Relaxed surfaces of GdNaAu14Se16 (C2/m)

Miller indices refer to the conventional cell with roughly a = 12.7 Å, b = 14.8 Å, c = 9.1 Å, beta = 117.5°. A slab's termination, or an adsorbate's site, needn't be the most stable one. Unless it was free, the lattice is the bulk crystal's, which may come from another functional.

A (001) slab (28 Au, 2 Gd, 2 Na and 32 Se atoms, net moment 14 μB), relaxed in r2SCAN+rVV10 with the first 26 atoms held:
64
Lattice="9.8611 0 0 -1.2745 9.7784 0 0 0 30.0478" pbc="T T F"
Se 6.413 4.558 11.846
Se 3.691 6.948 11.846
Gd 0 0 13.121
Au 7.035 2.481 13.121
Au 4.293 4.889 13.121
Au 7.856 6.071 13.087
Au 1.551 7.297 13.121
Au 5.005 8.575 13.087
Au 3.582 1.204 13.156
Au 0.731 3.707 13.156
Se 4.896 2.83 14.397
Se 2.174 5.22 14.397
Se 7.418 0.407 14.491
Se -0.555 7.409 14.491
Se 1.258 1.433 15.557
Se 8.563 4.082 15.822
Se 5.791 6.595 15.806
Se 2.941 9.018 15.822
Au 9.113 1.95 16.989
Au 0.756 9.288 16.989
Au 5.581 0.871 17.055
Na 2.862 3.259 17.055
Au 6.472 4.568 17.121
Au 0.142 5.647 17.055
Au 3.693 7.008 17.121
Au 7.155 8.148 17.055
Se 4.191 4.772 7.728
Se 7.109 2.489 7.821
Se 1.549 7.371 7.821
Se 0.128 0.146 7.924
Au 4.944 2.811 9.042
Au 8.471 4.092 9.047
Au 2.148 5.266 9.042
Au 2.963 8.929 9.047
Au 7.848 0.51 9.168
Au 1.469 1.673 9.214
Au -0.508 7.848 9.168
Na 5.66 6.445 9.423
Se 5.629 0.736 10.276
Se 0.003 5.677 10.276
Se 2.863 3.26 10.359
Se 7.364 8.386 10.615
Se 9.14 2.375 11.75
Se 1.174 9.37 11.75
Se 7.029 2.432 18.291
Se 1.503 7.284 18.291
Se 8.525 9.709 18.303
Se 4.395 5.005 18.447
Se 3.692 1.405 19.84
Se 0.916 3.843 19.84
Se 8.126 6.257 19.776
Se 5.154 8.867 19.776
Gd 5.449 6.205 20.788
Au 7.865 0.576 21.027
Au -0.446 7.874 21.027
Au 1.546 1.76 21.08
Au 5.18 2.866 21.106
Au 8.625 4.163 21.077
Au 2.173 5.507 21.106
Au 3.013 9.091 21.077
Se 9.261 2.08 22.304
Se 0.866 9.452 22.304
Se 6.578 4.262 22.521
Se 3.376 7.074 22.521

A (10-1) slab (42 Au, 3 Gd, 3 Na and 48 Se atoms, net moment 21 μB), relaxed in r2SCAN+rVV10 with the first 40 atoms held:
96
Lattice="11.71 0 0 0 14.8196 0 0 0 28.5472" pbc="T T F"
Au 8.392 1.849 12.061
Au 2.444 1.897 12.104
Au 2.376 5.513 12.072
Au 8.137 5.561 12.115
Au 2.376 9.307 12.072
Au 8.137 9.259 12.115
Au 2.444 12.922 12.104
Au 8.392 12.971 12.061
Se 0.047 2.104 12.382
Se 0.047 12.715 12.382
Se 11.704 5.599 12.556
Se 11.704 9.221 12.556
Se 8.661 0 13.751
Se 8.259 3.669 13.759
Se 8.225 7.41 13.81
Se 8.259 11.15 13.759
Gd 0 0 14.274
Na 5.855 0 14.274
Au 5.855 3.619 14.274
Au 0 3.761 14.274
Au 0 7.41 14.274
Au 5.855 7.41 14.274
Au 0 11.059 14.274
Au 5.855 11.2 14.274
Se 3.485 7.41 14.737
Se 3.049 0 14.797
Se 3.451 3.669 14.789
Se 3.451 11.15 14.789
Se 0.006 5.599 15.991
Se 0.006 9.221 15.991
Se 11.663 2.104 16.166
Se 11.663 12.715 16.166
Au 9.266 1.897 16.444
Au 3.573 5.561 16.433
Au 3.573 9.259 16.433
Au 9.266 12.922 16.444
Au 3.318 1.849 16.486
Au 9.334 5.513 16.475
Au 9.334 9.307 16.475
Au 3.318 12.971 16.486
Se 4.865 9.307 7.97
Se 0.448 2.016 8.131
Se 4.11 5.124 8.085
Se 4.859 12.926 8.141
Se 4.824 1.749 8.291
Se 1.093 12.716 8.334
Au 2.222 3.6 8.356
Au 7 12.095 8.922
Se 1.06 8.119 9.026
Au 6.651 8.198 9.168
Au 1.563 10.484 9.402
Au 10.366 2.9 9.539
Au 10.812 11.919 9.493
Se 1.296 0.078 9.581
Na 11.321 5.76 9.552
Gd 3.615 7.442 9.743
Au 4.566 11.001 9.836
Au 4.783 14.72 9.897
Au 4.714 3.58 9.962
Au 10.637 14.764 10.157
Se 8.199 3.695 10.382
Se 8.666 11.142 10.373
Se 8.24 14.814 10.378
Se 8.526 7.41 10.463
Se 4.831 1.708 11.637
Se 4.75 5.468 11.628
Se 4.783 12.847 11.566
Se 4.753 9.289 11.676
Se 6.878 1.708 16.91
Se 6.96 5.468 16.919
Se 6.957 9.289 16.871
Se 6.927 12.847 16.981
Se 3.184 7.41 18.084
Se 3.511 3.695 18.165
Se 3.044 11.142 18.174
Se 3.47 14.814 18.169
Au 1.073 14.764 18.39
Au 6.996 3.58 18.585
Au 7.144 11.001 18.711
Au 6.927 14.72 18.65
Gd 8.095 7.442 18.804
Se 10.414 0.078 18.966
Au 1.344 2.9 19.008
Na 0.389 5.76 18.995
Au 10.147 10.484 19.146
Au 0.898 11.919 19.054
Au 5.059 8.198 19.38
Se 10.65 8.119 19.521
Au 4.71 12.095 19.625
Au 9.488 3.6 20.191
Se 10.617 12.716 20.214
Se 6.886 1.749 20.256
Se 11.262 2.016 20.416
Se 6.851 12.926 20.406
Se 7.6 5.124 20.462
Se 6.845 9.307 20.577

A (111) slab (42 Au, 3 Gd, 3 Na and 48 Se atoms, net moment 21 μB), relaxed in r2SCAN+rVV10 with the first 62 atoms held:
96
Lattice="9.8611 0 0 -1.5889 15.2286 0 0 0 33.7196" pbc="T T F"
Au 2.005 5.216 12.189
Se 5.49 10.418 12.164
Au 6.242 12.811 12.238
Se 7.014 15.197 12.47
Se 4.965 1.764 12.741
Au 5.568 4.186 12.77
Se 6.17 6.608 12.799
Au -0.157 11.801 12.77
Se 2.533 8.404 13.07
Au 3.305 10.79 13.303
Au 9.13 3.157 13.351
Se 4.057 13.183 13.377
Se 0.854 14.87 13.913
Au 2.826 2.125 14.014
Se 3.448 4.562 14.034
Au 6.856 9.659 14.062
Au 6.279 1.013 14.645
Au 0.526 8.701 14.563
Se 1.206 11.116 14.642
Se -0.024 6.272 14.665
Se 0.719 2.737 15.244
Gd 0 0 15.296
Na 4.136 7.614 15.296
Se 7.553 12.492 15.348
Se 7.066 4.112 15.95
Se 8.296 8.956 15.927
Au 1.993 14.216 15.947
Au 7.746 6.527 16.029
Au 1.417 5.57 16.53
Se 4.824 10.667 16.558
Au 5.447 13.104 16.578
Se 7.418 0.359 16.679
Se 4.216 2.046 17.215
Au -0.858 12.072 17.241
Au 4.968 4.438 17.289
Se 5.739 6.825 17.522
Au 8.429 3.428 17.822
Se 2.102 8.621 17.793
Au 2.704 11.042 17.822
Se 3.307 13.464 17.851
Se 1.258 0.031 18.122
Au 2.03 2.418 18.354
Se 2.782 4.81 18.428
Au 6.267 10.013 18.403
Se -0.421 6.497 18.965
Au 5.581 1.286 19.114
Au -0.038 8.981 19.066
Se 0.585 11.418 19.085
Au 9.113 0.329 19.615
Se -0.068 2.744 19.694
Au 3.416 7.869 19.696
Se 6.974 13.128 19.717
Gd 6.998 6.856 20.347
Se 7.717 9.593 20.296
Na 1.273 14.47 20.347
Se 6.279 4.119 20.399
Se 7.022 0.584 20.978
Au 0.719 5.843 20.999
Se 4.202 10.968 21.001
Au 4.883 13.383 21.08
Au 4.172 4.731 21.629
Au 8.414 12.426 21.581
Se 5.286 8.878 7.955
Se 3.765 7.069 8.678
Au 3.544 10.356 8.76
Au -0.498 10.285 9.422
Au 6.992 8.85 9.728
Se 1.667 11.406 9.803
Se 1.303 15.177 9.926
Se 0.598 5.761 10.272
Gd 1.718 8.45 10.381
Au 4.828 6.938 10.828
Se 8.299 12.537 10.925
Au -0.741 14.868 11.086
Se 7.697 3.797 11.504
Au 8.318 6.22 11.501
Se 8.758 8.679 11.466
Au 2.707 14.074 11.553
Se 3.558 2.297 21.721
Se 4.552 7.235 21.715
Au 7.871 4.025 22.232
Se 1.229 8.932 22.226
Au 2.093 11.305 22.311
Se 2.883 13.641 22.517
Au 1.436 2.797 22.814
Se 2.086 5.192 22.895
Au 5.621 10.42 22.863
Se 7.955 7.085 23.346
Au -0.886 9.401 23.435
Se -0.071 11.773 23.479
Au 2.508 7.886 24.023
Se 9.297 3.364 24.066
Au 5.874 7.574 24.725
Se 6.946 9.823 24.775
Na 0.2 6.04 25.038
Se 3.849 6.935 25.788
